Relaxed structures: Ru3Mo on amorphous Al2O3

The learned potential PET-MAD made the oxide and the electrode by melting and quenching. DFT then relaxed the atoms toward forces of 0.1 eV/Å.

A periodic stack of oxide and electrode (Al58Mo22O87Ru64), relaxed in r2SCAN:
231
Lattice="10.5 0 0 0 10.5 0 0 0 28.0474" pbc="T T T"
Al 2.102 6.202 0.052
O 4.128 10.201 0.077
O 8.519 2.368 0.163
O 0.44 6.645 0.326
Al 1.223 3 0.376
O 8.692 5.747 0.498
O 6.069 6.623 0.518
O 8.488 8.298 0.456
Al 8.041 10.107 0.514
Al 4.38 1.282 0.647
O 2.981 2.43 0.63
O 10.305 3.887 1.126
O 0.59 1.332 1.212
Al 4.774 5.662 1.255
Al 7.1 7.711 1.39
O 1.846 9.059 1.399
O 3.168 6.304 1.567
O 6.592 9.346 1.564
Al 10.096 5.596 1.708
Al 8.818 2.323 1.948
O 8.267 0.594 2.007
O 5.448 1.362 2.061
O 7.509 3.398 2.561
O 5.407 4.851 2.653
Al 6.539 0.051 2.83
Al 0.539 0.976 2.912
O 0.764 6.252 2.916
O 6.984 6.971 2.99
Al 1.795 9.32 3.05
Al 6.038 2.578 3.231
Al 7.284 5.112 3.192
Al 2.469 6.425 3.195
O 9.041 5.501 3.284
O 10.031 2.307 3.415
O 0.058 9.819 3.448
O 2.187 0.543 3.513
O 2.461 8.027 4.01
O 6.883 1.249 4.147
O 2.899 5.023 4.122
O 5.656 9.388 4.109
O 4.783 2.989 4.356
Al 4.707 4.788 4.435
Al 10.272 6.149 4.413
Al 6.166 7.691 4.367
O 6.709 4.71 4.828
O 4.876 6.588 4.837
Al 10.344 3.033 5.053
Al 10.262 9.43 5.149
Al 2.249 0.878 5.292
O 0.397 4.738 5.298
O 0.057 7.684 5.297
O 1.371 2.338 5.515
Al 4.972 9.971 5.704
O 3.95 0.919 5.753
Al 7.578 1.249 5.767
O 8.76 2.698 5.788
Al 2.193 4.747 5.847
O 7.215 7.809 5.777
Al 2.05 8.138 5.849
O 1.399 9.864 5.831
O 8.877 10.275 5.814
Al 4.61 2.598 6.134
Al 7.518 3.939 6.189
O 3.908 4.263 6.272
O 2.501 6.492 6.337
O 3.911 8.652 6.286
O 6.396 2.562 6.528
Al 4.249 6.869 6.516
O 6.481 10.409 6.541
Al 7.766 9.233 6.731
O 8.223 5.291 7.017
Al 7.299 6.748 7.308
O 5.589 6.466 7.522
O 8.247 8.122 7.969
Ru 2.379 9.789 8.276
Ru 3.433 3.689 8.598
Ru 5.777 2.318 8.712
Ru 1.166 2.078 8.977
Ru 0.913 4.752 8.973
Ru 8.707 5.066 9.074
Ru 4.801 9.901 9.22
Ru 5.437 5.608 9.473
Ru 1.319 7.647 9.537
Mo 3.437 1.412 9.62
Ru 0.412 10.085 9.628
Ru 8.978 1.149 9.824
Mo 9.2 8.045 9.806
Ru 2.958 5.909 9.924
Mo 7.283 3.612 10.324
Mo 6.674 0.881 10.405
Ru 9.954 3.409 10.546
Ru 4.637 7.837 10.716
Mo 4.717 3.459 10.896
Mo 2.03 3.779 10.944
Ru 7.357 6.257 10.874
Ru 6.999 8.844 10.88
Ru 2.618 9.523 10.9
Ru 10.096 5.999 11.069
Mo 0.636 1.236 11.546
Ru 9.335 9.883 11.754
Ru 4.613 5.658 11.947
Ru 4.947 10.067 11.868
Mo 0.817 8.14 11.951
Ru 3.155 1.428 12.131
Ru 8.586 2.014 12.305
Ru 8.346 4.619 12.58
Ru 2.015 5.792 12.634
Ru 8.539 7.612 12.694
Ru 5.785 1.96 12.796
Ru 0.248 3.63 13.05
Ru 5.967 7.621 12.984
Ru 3.422 8.189 13.01
Mo 7.315 10.33 13.194
Ru 3.66 3.706 13.332
Ru 1.817 10.146 13.564
Mo 6.03 4.388 13.755
Ru 10.158 6.065 13.967
Mo 4.239 0.116 14.171
Ru 10.039 9.166 14.226
Ru 10.201 1.303 14.274
Ru 3.972 6.097 14.482
Ru 2.259 1.949 14.671
Ru 7.557 6.165 14.708
Ru 7.489 1.948 14.769
Mo 1.561 7.527 14.807
Ru 1.82 4.694 14.941
Ru 7.401 8.704 14.979
Mo 8.986 3.906 15.051
Ru 5.016 2.465 15.249
Ru 3.474 8.813 15.8
Ru 8.813 0.107 16.051
Ru 5.531 7.463 16.078
Mo 9.421 7.661 16.121
Ru 0.982 10.334 16.16
Mo 6.044 10.487 16.234
Mo 0.478 2.702 16.322
Ru 5.547 4.809 16.512
Ru 0.165 5.44 16.647
Mo 3.435 0.741 16.773
Ru 3.12 3.412 16.8
Mo 3.324 6.039 17.044
Mo 8.178 5.473 17.241
Ru 8.279 2.638 17.279
Mo 1.267 7.882 17.597
Ru 5.598 2.37 17.7
Ru 7.387 8.406 17.736
Ru 9.787 9.423 18.096
Ru 7.299 0.404 18.236
Ru 10.282 1.335 18.248
Ru 4.941 9.22 18.188
Ru 5.572 6.671 18.416
Ru 2.102 10.123 18.494
Ru 9.638 6.899 18.68
Mo 2.129 2.345 18.767
Ru 9.978 3.86 18.795
Ru 6.991 4.167 18.847
Mo 1.515 5.143 18.753
Ru 4.351 4.36 18.925
Ru 3.148 7.582 19.087
Ru 4.129 1.165 19.32
O 1.818 6.314 20.492
O 9.443 7.573 20.74
O 5.23 1.545 20.999
O 7.421 4.093 20.957
O 4.613 4.279 21.147
Al 3.239 5.477 21.243
Al 9.154 3.923 21.413
Al 6.174 5.198 21.391
Al 0.358 6.789 21.392
O 6.573 6.883 21.367
Al 8.048 7.885 21.724
O 6.979 9.296 21.74
Al 6.082 0.283 21.886
O 10.221 5.26 22.124
Al 5.35 2.863 22.244
O 3.919 6.947 22.203
Al 5.401 8.085 22.186
O 4.688 9.761 22.538
O 2.363 5.001 22.771
O 1.051 7.648 22.797
O 6.719 1.612 22.893
O 9.001 3.236 23.058
O 5.908 4.583 23.137
O 8.678 7.552 23.4
O 4.232 2.284 23.53
Al 0.727 4.747 23.497
Al 2.506 6.693 23.53
O 6.022 7.569 23.779
Al 7.924 2.266 23.991
Al 3.866 10.268 23.959
Al 5.487 5.92 24.191
O 2.324 0.679 24.256
Al 2.614 2.465 24.265
O 1.014 3.168 24.266
Al 10.274 7.501 24.275
O 0.936 6.134 24.633
O 2.997 8.785 24.69
O 3.835 6.263 24.807
O 10.485 9.295 24.807
Al 7.534 7.597 24.854
O 9.201 1.361 24.989
Al 1.598 9.828 25.144
O 4.948 0.341 25.23
Al 5.025 2.124 25.319
O 7.54 9.39 25.297
O 6.766 2.469 25.384
Al 10.306 2.724 25.527
O 6.64 6.057 25.568
Al 9.09 10.17 25.577
O 3.481 3.012 25.696
Al 3.905 7.685 25.831
O 9.139 7.297 25.86
O 9.539 4.091 26.174
Al 6.048 9.873 26.249
O 5.363 8.321 26.403
O 0.762 2.085 26.881
O 1.66 10.022 26.885
Al 6.961 2.293 27.236
Al 6.234 5.522 27.161
O 2.84 7.561 27.226
O 9.463 10.3 27.322
O 6.916 0.419 27.383
O 5.123 2.279 27.358
Al 3.599 3.537 27.369
O 7.067 4.082 27.486
Al 9.419 7.101 27.575
Al 0.475 0.543 27.702
O 2.048 4.485 27.705
O 4.578 4.976 27.659
Al 8.845 4.101 27.752
Al 2.769 9.188 28.035

A periodic stack of oxide and electrode (Al58Mo22O87Ru64), relaxed in r2SCAN:
231
Lattice="10.5 0 0 0 10.5 0 0 0 27.7428" pbc="T T T"
O 2.631 1.616 0.342
O 7.306 2.384 0.282
O 2.384 9.713 0.409
O 7.018 7.461 0.465
Al 2.328 7.872 0.592
Al 8.454 1.111 0.773
O 4.266 7.89 0.833
Al 0.543 9.913 0.808
O 5.279 3.554 1.092
Al 7.09 4.078 1.135
O 0.462 3.087 1.185
Al 1.573 4.59 1.256
O 2.354 6.318 1.446
O 0.684 8.224 1.529
Al 2.789 0.541 1.79
O 0.023 5.312 1.971
O 6.749 5.551 2.237
O 1.075 0.382 2.288
Al 7.317 7.197 2.253
O 8.846 0.71 2.373
Al 9.877 3.702 2.411
O 8.14 3.648 2.489
Al 4.591 8.268 2.538
Al 4.276 3.31 2.551
O 2.812 4.272 2.569
Al 0.101 6.956 2.607
O 3.833 1.633 2.882
O 3.721 9.723 2.933
O 6.297 8.46 3.018
Al 2.784 5.959 3.114
O 8.897 7.295 3.071
Al 10.251 0.887 3.386
O 4.207 6.859 3.593
O 10.248 2.697 3.836
Al 7.117 4.568 3.845
O 5.335 3.89 3.882
O 1.328 6.596 3.903
Al 4.204 0.448 4.17
O 6.003 0.407 4.554
O 9.155 5.161 4.702
Al 6.555 9.209 4.685
O 6.851 6.174 4.796
O 10.26 10.451 4.805
Al 8.601 6.887 4.921
O 7.594 3.146 5.04
O 2.791 3.253 5.013
Al 9.331 3.491 5.149
Al 5.165 6.686 5.164
O 8.066 8.685 5.313
Al 4.371 3.785 5.406
Al 6.678 1.76 5.587
Al 1.168 6.764 5.674
O 5.317 8.375 5.658
O 3.475 0.194 5.769
O 10.101 7.544 5.814
Al 9.661 9.322 5.926
O 4.332 5.428 6.048
O 5.123 2.366 6.203
O 2.467 7.788 6.168
Al 1.633 3.359 6.272
O 1.467 5.165 6.432
O 10.32 2.837 6.511
O 7.792 1.021 6.734
Al 3.153 9.224 6.831
Al 3.923 1.351 7.191
Al 9.422 1.462 7.531
O 2.496 2.379 7.469
O 10.054 10.256 7.45
Ru 5.584 8.717 7.839
Mo 2.988 5.688 7.877
Mo 6.843 0.062 8.356
Ru 10.312 3.943 8.586
Ru 6.365 6.458 8.795
Ru 1.494 0.025 8.896
Ru 3.475 3.587 8.973
Ru 2.989 7.622 9.218
Mo 8.571 5.42 9.32
Mo 3.86 10.076 9.34
Mo 6.021 3.954 9.414
Ru 0.877 5.952 9.396
Ru 9.267 10.29 9.54
Ru 8.12 2.405 9.634
Ru 5.3 1.548 9.69
Mo 7.767 8.296 9.919
Ru 0.384 2.117 10.107
Ru 0.514 8.354 10.191
Ru 4.419 5.761 10.367
Ru 5.307 8.28 10.465
Ru 7.025 0.138 10.93
Ru 2.866 1.47 10.876
Mo 1.992 4.089 10.854
Mo 9.393 4.003 11.32
Ru 6.931 5.493 11.346
Mo 0.93 0.012 11.531
Ru 2.154 6.629 11.459
Ru 9.242 6.765 11.508
Mo 4.584 3.544 11.702
Ru 2.884 9.014 11.657
Ru 9.105 1.329 11.791
Ru 9.047 9.231 12
Ru 7.22 3.117 12.229
Ru 5.17 1.287 12.367
Ru 7.098 7.706 12.649
Ru 0.491 5.242 12.687
Mo 4.63 6.803 12.697
Ru 5.06 9.401 12.768
Mo 1.105 2.532 12.968
Ru 0.656 8.137 12.957
Ru 3.08 4.889 13.217
Ru 2.801 0.507 13.44
Ru 7.349 0.027 13.517
Ru 8.427 5.416 13.64
Ru 0.076 0.213 13.884
Mo 5.995 4.883 13.897
Ru 9.149 2.35 14.077
Ru 3.941 2.619 14.333
Ru 3.13 8.529 14.382
Mo 6.479 2.301 14.563
Mo 8.491 8.607 14.726
Ru 1.618 6.442 14.829
Ru 5.777 8.303 14.863
Ru 0.012 4.191 14.981
Ru 5.025 0.266 15.211
Ru 4.165 6.189 15.38
Ru 1.527 1.768 15.499
Ru 0.566 8.742 15.477
Ru 9.703 6.549 15.59
Ru 2.486 4.192 15.653
Ru 8.663 0.557 15.842
Ru 7.059 6.42 15.834
Ru 8.041 3.873 15.856
Mo 2.752 10.158 16.193
Ru 5.431 4.075 16.38
Mo 3.933 2.164 16.899
Ru 6.899 9.525 16.933
Ru 6.485 1.63 17.057
Mo 9.944 2.57 17.161
Mo 2.164 7.519 17.153
Mo 4.731 7.899 17.208
Ru 9.315 8.737 17.269
Ru 0.432 0.135 17.364
Mo 0.795 5.1 17.429
Ru 3.482 5.163 17.749
Ru 8.677 5.9 17.823
Ru 4.561 10.331 17.898
Ru 1.801 2.867 17.968
Ru 5.996 5.939 18.151
Ru 7.545 3.594 18.314
Ru 8.463 0.94 18.397
Ru 2.085 9.477 18.619
Ru 0.381 7.183 18.69
Mo 7.434 7.814 18.697
Ru 5.167 3.493 18.943
Ru 9.878 4.003 19.158
Al 3.547 0.388 20.36
O 4.876 1.724 20.556
O 7.853 8.33 20.637
O 7.717 0.71 20.669
O 2.299 9.659 20.748
Al 9.065 2.046 21.028
O 4.933 4.209 20.997
O 10.14 0.611 21.123
O 10.32 3.361 21.075
O 2.486 1.81 21.166
Al 8.803 9.792 21.227
O 4.943 9.88 21.291
Al 6.091 0.751 21.374
Al 3.906 2.885 21.561
O 5.702 7.01 21.748
Al 7.535 6.98 21.723
Al 0.894 10.013 21.656
Al 1.326 2.982 21.829
O 10.207 8.713 21.915
O 2.565 4.208 22.129
O 7.473 5.179 22.075
Al 5.674 5.274 22.086
Al 4.84 8.462 22.295
O 8.547 2.471 22.774
O 6.288 1.313 23.004
O 8.363 10.009 22.959
Al 8.402 4.184 23.25
O 8.142 7.379 23.31
O 4.18 2.739 23.376
O 3.416 8.431 23.361
O 1.302 10.351 23.391
O 0.94 2.621 23.556
Al 3.446 4.313 23.643
Al 9.425 8.619 23.575
Al 7.947 1.012 23.828
O 4.999 5.21 23.767
O 5.79 8.816 23.769
O 9.819 4.809 24.109
Al 1.941 8.896 24.178
Al 0.697 1.132 24.459
Al 5.323 1.828 24.459
O 0.442 8.011 24.458
Al 7.094 8.029 24.62
Al 0.727 3.969 24.673
O 7.513 4.273 24.821
Al 4.394 9.308 24.822
O 9.531 0.769 24.913
O 2.301 4.822 24.871
O 4.259 0.563 25.079
O 6.849 1.01 25.308
O 8.494 8.845 25.3
Al 5.87 4.936 25.387
O 6.739 6.651 25.727
O 2.792 9.275 25.665
O 1.639 1.358 25.902
O 5.293 3.228 25.857
Al 8.992 4.529 25.906
O 10.405 3.445 26.17
Al 0.28 7.541 26.166
O 5.537 8.877 26.238
Al 9.237 10.186 26.347
O 9.541 6.304 26.392
Al 2.81 5.475 26.499
O 4.552 5.908 26.52
Al 6.299 10.462 26.636
Al 3.053 0.436 26.659
O 1.86 6.98 26.768
Al 7.951 6.567 27.05
O 10.447 9.043 26.993
Al 5.373 7.399 27.261
Al 1.058 2.383 27.385
O 2.156 4.17 27.408
O 7.809 4.841 27.391
O 5.005 0.785 27.501
Al 5.561 2.452 27.473
O 7.823 10.282 27.483
O 10.106 0.868 27.684

A periodic stack of oxide and electrode (Al58Mo22O87Ru64), relaxed in r2SCAN:
231
Lattice="10.5 0 0 0 10.5 0 0 0 28.3902" pbc="T T T"
O 8.879 8.246 0.033
O 0.662 0.004 0.179
O 6.486 0.015 0.402
O 6.291 7.372 0.407
O 8.672 1.717 0.463
Al 7.129 5.866 0.703
Al 7.173 8.855 0.678
Al 9.99 7.041 0.829
Al 10.173 1.069 1.067
Al 2.666 1.291 1.4
Al 4.206 6.018 1.389
O 5.782 5.076 1.62
Al 2.425 8.528 1.605
O 8.622 6.231 1.716
Al 7.572 0.859 1.846
O 1.001 7.378 1.753
O 1.004 1.832 2.025
O 3.612 2.467 2.161
O 2.898 5.151 2.197
O 3.88 7.624 2.244
O 7.443 9.465 2.338
O 2.701 10.197 2.281
O 6.675 2.219 2.416
O 9.303 0.741 2.618
Al 6.154 3.771 2.901
Al 1.604 5.976 3.147
Al 3.169 3.613 3.33
Al 8.707 5.889 3.454
Al 0.102 1.426 3.572
O 10.426 5.569 3.66
O 7.551 4.542 3.834
Al 2.76 0.24 4.005
O 4.766 4.148 3.992
Al 7.301 8.934 4.006
Al 4.036 7.807 4.082
O 2.171 7.375 4.172
O 1.958 4.43 4.293
O 8.39 7.455 4.277
O 5.859 7.92 4.356
O 0.999 0.104 4.474
O 3.1 1.83 4.643
O 10.273 2.735 4.668
O 3.789 9.519 4.738
O 7.446 10.319 5.055
Al 0.393 4.517 5.159
O 4.157 6.589 5.533
Al 4.613 4.872 5.586
Al 7.639 4.249 5.652
O 5.757 2.284 5.79
O 9.114 5.318 5.826
Al 8.96 7.13 5.944
Al 1.598 7.403 5.854
Al 5.854 7.171 6.017
O 10.41 8.141 5.951
Al 0.584 9.8 6.037
Al 7.052 1.167 6.098
Al 4.063 2.135 6.08
O 6.259 5.316 6.125
O 8.206 2.632 6.283
Al 9.941 2.268 6.388
O 1.34 5.798 6.391
Al 3.804 9.6 6.542
O 3.585 3.839 6.622
O 2.122 8.968 6.615
O 10.234 0.585 6.837
O 0.681 3.467 6.808
O 7.485 7.644 6.843
O 5.166 8.585 7.016
O 3.873 0.738 7.161
Al 2.068 4.544 7.413
O 6.93 0.281 7.689
Al 6.66 9.006 7.952
Ru 0.514 3.06 8.922
Ru 7.833 6.72 8.905
Ru 10.122 0.469 8.961
Ru 4.474 1.133 9.266
Ru 3.597 3.649 9.494
Mo 9.175 4.647 9.636
Mo 7.058 0.674 9.716
Ru 10.226 7.011 9.831
Ru 8.884 9.148 9.788
Ru 1.913 1.258 9.879
Mo 6.085 5.373 9.939
Ru 1.64 5.312 9.953
Ru 3.908 6.563 9.987
Ru 1.189 9.245 10.137
Mo 3.604 9.46 10.074
Ru 8.908 2.249 10.352
Ru 6.004 2.873 10.441
Ru 6.279 8.612 10.458
Ru 1.408 3.211 11.351
Ru 8.119 7.155 11.421
Ru 3.768 2.179 11.601
Ru 0.052 0.627 11.674
Ru 1.859 7.14 11.694
Ru 7.78 4.49 11.766
Mo 3.466 4.843 11.812
Ru 5.311 0.122 11.892
Ru 10.26 5.427 11.858
Ru 4.242 8.204 12.045
Ru 8.006 9.956 12.015
Ru 10.196 8.466 12.053
Ru 2.618 10.36 12.202
Ru 5.705 6.074 12.29
Ru 7.428 1.93 12.452
Ru 9.794 2.943 12.763
Ru 5.586 3.573 12.992
Ru 6.439 8.292 13.406
Mo 1.347 4.543 13.603
Ru 8.057 6.215 13.735
Ru 1.5 1.811 13.77
Ru 3.103 6.761 13.926
Ru 4.096 1.5 14.032
Mo 0.814 9.738 14.033
Ru 9.188 0.829 14.116
Ru 0.442 6.955 14.05
Mo 6.664 0.288 14.205
Mo 8.803 8.662 14.278
Ru 7.879 3.675 14.434
Mo 4.057 9.25 14.379
Ru 3.806 4.447 14.664
Mo 6.017 5.784 15.083
Ru 9.653 5.305 15.418
Mo 5.76 2.776 15.52
Mo 10.464 3.009 15.603
Ru 2.038 8.193 15.79
Ru 2.688 0.27 15.886
Mo 2.57 2.787 16.017
Ru 1.639 5.531 15.99
Ru 5.901 8.348 16.075
Ru 5.269 0.33 16.22
Ru 0.047 0.451 16.257
Ru 8.256 1.958 16.456
Ru 3.955 6.508 16.484
Ru 7.964 6.948 16.47
Mo 10.161 8.177 16.463
Ru 7.998 9.877 16.473
Mo 7.474 4.545 17.131
Ru 4.663 4.192 17.385
Ru 3.87 8.84 17.593
Ru 3.929 1.623 17.94
Ru 10.074 5.608 17.882
Ru 1.171 1.904 18.098
Ru 1.335 9.699 18.145
Mo 6.397 2.042 18.206
Mo 1.97 4.277 18.18
Mo 5.835 6.67 18.151
Mo 1.868 7.11 18.184
Mo 9.572 3.131 18.317
Mo 9.31 0.158 18.42
Ru 5.89 10.072 18.545
Ru 7.671 8.498 18.703
Ru 10.148 8.018 18.978
Ru 3.709 6.024 19.298
Ru 6.274 4.007 19.431
Ru 7.946 6.065 19.382
Ru 3.191 10.481 19.448
O 8.928 1.686 19.716
Ru 3.699 3.333 19.66
Al 8.515 9.322 20.931
Al 8.263 1.947 21.298
O 7.182 5.794 21.386
O 3.449 6.436 21.454
O 10.277 9.006 21.53
O 6.999 3.178 21.56
O 2.816 9.675 21.659
O 7.707 0.292 21.767
O 4.996 1.028 21.805
O 3.814 3.377 21.819
O 5.439 8.568 21.847
O 1.402 1.342 21.861
Al 3.215 1.03 22.083
O 9.415 3.043 22.125
Al 3.684 8.113 22.086
Al 1.079 10.048 22.059
Al 5.428 2.724 22.187
Al 6.653 7.259 22.218
Al 6.069 10.207 22.342
Al 8.185 4.578 22.371
Al 3.117 4.933 22.378
O 8.134 8.211 22.366
O 9.579 5.785 22.52
Al 9.784 7.559 22.53
Al 0.598 2.773 22.633
O 1.424 4.415 22.749
Al 0.366 5.509 23.73
O 0.586 7.274 23.736
O 3.302 7.863 23.787
O 1.002 9.875 23.783
O 3.241 1.058 23.873
O 5.555 2.688 23.93
O 3.907 5.147 23.949
O 6.156 7.012 23.896
O 7.652 4.646 24.014
O 5.789 10.293 24.053
O 0.643 2.224 24.283
Al 4.496 6.771 24.695
Al 1.716 0.689 24.804
Al 4.792 1.256 24.813
Al 1.641 8.344 24.806
Al 4.889 4.001 24.972
Al 7.102 5.921 25.013
O 0.171 4.852 25.321
Al 5.957 9.403 25.621
O 4.058 2.718 25.827
O 5.565 5.417 25.758
O 2.336 9.734 25.812
Al 0.511 3.091 25.876
O 8.509 6.522 25.977
O 2.344 6.932 26.038
O 4.834 8.036 26.024
O 7.552 9.102 26.126
O 5.157 0.329 26.313
O 0.129 8.638 26.289
O 1.475 1.575 26.397
Al 8.935 8.218 26.595
O 9.467 3.278 26.743
Al 9.411 5.131 26.761
Al 2.865 2.456 27.043
O 1.89 3.938 27.053
Al 3.547 7.714 27.161
Al 1.861 5.684 27.28
Al 1.306 9.623 27.251
O 6.398 2.527 27.468
Al 8.019 2.96 27.777
Al 5.468 1.134 27.853
O 0.142 5.979 27.873
O 7.988 4.787 27.975
O 3.606 1.395 28.24
O 3.43 6.208 28.16
O 2.611 8.756 28.236

A periodic stack of oxide and electrode (Al58Mo22O87Ru64), relaxed in r2SCAN:
231
Lattice="10.5 0 0 0 10.5 0 0 0 27.5579" pbc="T T T"
O 7.719 3.047 0.182
O 8.739 5.635 0.255
O 8.119 0.386 0.385
Al 4.679 5.245 0.358
O 5.053 3.43 0.552
O 3.425 8.621 0.573
O 5.643 6.663 0.717
Al 7.468 6.912 0.73
O 2.941 5.354 0.791
Al 1.926 7.625 1.139
Al 5.211 8.477 1.118
O 4.166 0.848 1.244
O 0.479 6.371 1.34
Al 0.453 2.212 1.391
Al 2.564 10.322 1.355
O 7.044 8.606 1.458
Al 6.555 3.183 1.554
O 1.347 3.596 1.859
O 1.322 9.136 1.974
Al 8.259 0.762 2.071
O 1.717 1.193 2.128
O 6.646 1.549 2.35
O 9.53 1.991 2.422
Al 1.974 5.194 2.413
O 8.146 6.642 2.408
O 6.491 4.55 2.574
O 2.581 6.894 2.714
O 4.907 9.372 2.694
O 9.075 9.865 2.697
Al 9.872 6.267 2.75
Al 5.109 0.676 2.878
Al 8.107 8.424 2.917
Al 2.412 2.585 3.158
O 3.139 4.239 3.448
Al 0.369 9.191 3.519
O 0.448 5.264 3.712
O 3.932 1.718 3.751
O 9.71 7.759 3.757
Al 6.305 5.688 3.892
O 5.073 6.989 3.913
Al 10.1 1.647 4.07
O 1.116 2.475 4.428
Al 3.101 7.422 4.356
Al 5.514 8.762 4.353
O 7.317 8.453 4.513
O 0.152 0.065 4.61
O 5.799 0.154 4.609
O 1.526 8.325 4.675
O 8.545 1.417 4.908
Al 3.761 4.556 5.079
O 5.517 4.641 5.183
O 7.631 5.978 5.211
Al 0.833 5.295 5.448
Al 8.726 7.451 5.385
O 4.019 8.685 5.37
Al 4.221 1.7 5.543
O 2.619 5.917 5.467
Al 6.986 0.983 5.637
O 3.24 3.147 5.958
Al 9.526 0.158 6.079
O 10.301 6.556 6.089
O 2.837 0.742 6.171
Al 1.638 2.248 6.167
Al 0.683 8.106 6.228
O 9.58 8.867 6.242
O 5.782 2.051 6.336
Al 6.824 4.84 6.416
O 0.736 3.92 6.58
O 0.005 1.533 6.824
Al 3.328 9.621 6.752
O 7.888 0.131 6.91
O 8.316 3.905 7.003
O 1.876 8.743 7.305
Al 9.89 3.133 7.566
Ru 2.987 6.142 7.955
Ru 5.87 2.189 8.47
Ru 5.179 9.796 8.603
Ru 5.421 5.101 8.732
Ru 1.683 4.304 8.941
Mo 7.81 4.541 8.924
Mo 7.756 10.44 8.88
Ru 4.738 7.503 9.03
Ru 2.292 8.46 9.344
Ru 3.471 0.848 9.438
Ru 1.082 1.78 9.473
Ru 0.252 6.473 9.585
Ru 8.362 6.968 9.556
Mo 3.84 3.3 9.656
Ru 8.258 1.962 9.983
Ru 9.939 3.862 10.157
Ru 9.753 9.643 10.44
Mo 2.853 6.162 10.491
Ru 5.906 0.812 10.613
Ru 6.934 8.84 10.601
Ru 6.284 3.531 10.667
Ru 5.8 6.416 10.986
Ru 4.305 9.235 10.96
Ru 1.784 10.305 11.092
Mo 1.718 3.313 11.47
Ru 8.039 5.403 11.478
Ru 1.213 7.84 11.557
Ru 10.381 1.491 11.719
Ru 3.642 1.583 11.893
Ru 4.139 4.492 11.94
Ru 0.126 5.55 11.978
Mo 8.997 7.744 12.025
Mo 8.002 0.295 12.14
Ru 8.522 3.083 12.431
Ru 4.13 7.132 12.744
Ru 6.004 2.038 12.878
Ru 5.96 9.443 13.05
Ru 0.256 9.7 13.078
Mo 6.397 4.453 13.286
Ru 2.915 9.293 13.266
Ru 2.114 5.654 13.414
Ru 6.621 7.041 13.627
Mo 1.787 1.165 13.785
Ru 0.333 3.46 13.791
Ru 8.884 5.354 13.863
Mo 3.321 3.392 13.978
Ru 0.152 7.362 14.229
Ru 8.486 9.066 14.159
Mo 9.487 1.125 14.296
Mo 4.451 0.594 14.37
Ru 6.983 0.673 14.864
Ru 4.545 5.692 14.919
Ru 8.229 3.112 15.145
Ru 4.626 8.387 15.173
Ru 5.502 2.889 15.345
Ru 2.399 7.254 15.463
Ru 8.51 7.093 15.71
Ru 2.003 4.579 15.831
Mo 0.225 9.627 15.788
Mo 6.871 5.251 15.86
Ru 2.668 10.037 15.945
Ru 6.784 8.869 16.016
Mo 9.972 4.672 16.125
Mo 0.564 2.004 16.282
Ru 3.178 2.17 16.342
Ru 0.2 7.052 16.841
Ru 5.295 0.522 16.934
Mo 8.363 0.575 17.071
Ru 4.236 4.387 17.354
Ru 5.544 6.733 17.387
Mo 6.794 3.031 17.627
Mo 4.097 8.665 17.712
Ru 9.276 3.014 17.871
Mo 2.643 6.167 17.867
Ru 9.303 8.824 17.856
Ru 8.207 5.999 17.979
Ru 1.613 8.68 17.991
Ru 1.899 3.299 18.223
Mo 2.535 0.641 18.298
Ru 6.881 9.324 18.391
Ru 0.065 0.6 18.46
Ru 0.4 5.232 18.453
Ru 4.478 2.264 18.707
Ru 6.079 4.816 19.006
Mo 6.805 1.187 19.319
Ru 4.647 10.209 19.53
O 9.511 5.81 19.847
Al 8.863 4.114 20.064
O 2.732 0.301 20.639
O 10.364 0.567 20.624
O 7.271 4.411 20.927
Al 1.164 9.949 21.016
Al 10.116 7.02 21.063
O 7.532 1.82 21.162
Al 3.456 1.88 21.219
O 1.129 8.188 21.172
O 8.954 8.328 21.262
O 9.859 3.294 21.401
Al 9.279 1.602 21.469
O 1.082 5.841 21.575
O 4.789 3.105 21.671
O 2.286 3.237 22.001
O 6.409 7.163 21.989
Al 6.507 3.087 22.149
Al 0.747 4.188 22.082
Al 7.378 5.675 22.183
O 9.123 5.907 22.34
Al 2.079 7.132 22.352
Al 7.738 8.385 22.472
Al 3.702 4.135 22.625
O 3.547 8.351 22.587
O 3.621 5.899 22.654
O 1.395 10.291 22.845
Al 4.885 7.195 22.929
O 3.859 0.949 23.066
O 6.918 9.759 23.073
O 9.245 1.007 23.185
O 6.466 4.626 23.279
Al 3.083 9.896 23.326
O 6.447 1.974 23.65
O 0.354 4.614 23.756
Al 0.284 0.589 23.946
Al 7.576 0.616 23.864
Al 9.917 6.322 23.904
O 0.972 7.406 23.937
O 8.342 7.546 23.963
O 4.282 3.596 24.231
Al 4.774 1.869 24.279
O 5.585 6.84 24.522
O 0.894 2.059 24.803
Al 5.35 5.017 24.863
O 3.031 9.232 25.034
Al 0.111 3.651 25.158
Al 7.362 6.894 25.271
Al 1.329 8.527 25.359
O 0.484 10.122 25.397
O 9.35 5.902 25.534
O 7.83 0.43 25.611
O 8.998 3.142 25.655
O 4.553 1.139 25.908
O 6.797 5.222 25.933
O 4.087 5.094 26.217
Al 1.293 1.214 26.349
O 0.845 4.663 26.481
Al 3.894 9.843 26.509
Al 8.196 4.428 26.615
O 7.69 7.917 26.687
Al 8.595 1.699 26.79
O 1.085 7.559 26.84
O 2.555 2.657 26.923
Al 2.525 4.424 26.879
Al 7.294 9.675 26.935
Al 10.395 6.142 27.087
O 5.527 9.436 27.082
O 2.375 0.114 27.154
O 10.408 1.704 27.36
Al 4.125 2.012 27.452
